Relaxed structures: Fm-3m Yb(100) on Fm-3m Ca(100)

1 cell of Yb(100) on 1 of Ca(100), with [01-1] along [011]; the film is strained by +3.8% and +3.8% in the plane and −7.8% along its normal. The learned potential PET-MAD placed the film on the substrate, for up to three pairs of terminations. DFT then relaxed up to 6 Å on each side of the interface, with the rest of the substrate held and the rest of the film rigid, and the same atoms of each slab alone.

The interface (Ca5Yb5), relaxed in r2SCAN+rVV10:
10
Lattice="3.928 0 0 0 3.928 0 0 0 38.4" pbc="T T F"
Ca 3.927 3.919 6.924
Ca 1.961 1.96 9.608
Ca 0 0 12.368
Ca 1.966 1.966 15.233
Ca 0.004 0.005 18.026
Yb 1.969 1.97 20.599
Yb 0.006 0.007 22.914
Yb 1.97 1.972 25.236
Yb 0.005 0.004 27.938
Yb 1.974 1.963 30.628

The slab of Fm-3m Ca(100) alone (Ca5), relaxed in r2SCAN+rVV10:
5
Lattice="3.928 0 0 0 3.928 0 0 0 24" pbc="T T F"
Ca 3.927 3.919 6.561
Ca 1.961 1.96 9.245
Ca 0 0 12.005
Ca 1.967 1.964 14.759
Ca 0.009 3.925 17.439

The strained slab of Fm-3m Yb(100) alone (Yb5), relaxed in r2SCAN+rVV10:
5
Lattice="3.928 0 0 0 3.928 0 0 0 24" pbc="T T F"
Yb 1.983 1.984 7.331
Yb 0.019 0.021 9.686
Yb 1.983 1.985 12.023
Yb 0.018 0.017 14.725
Yb 1.986 1.976 17.415
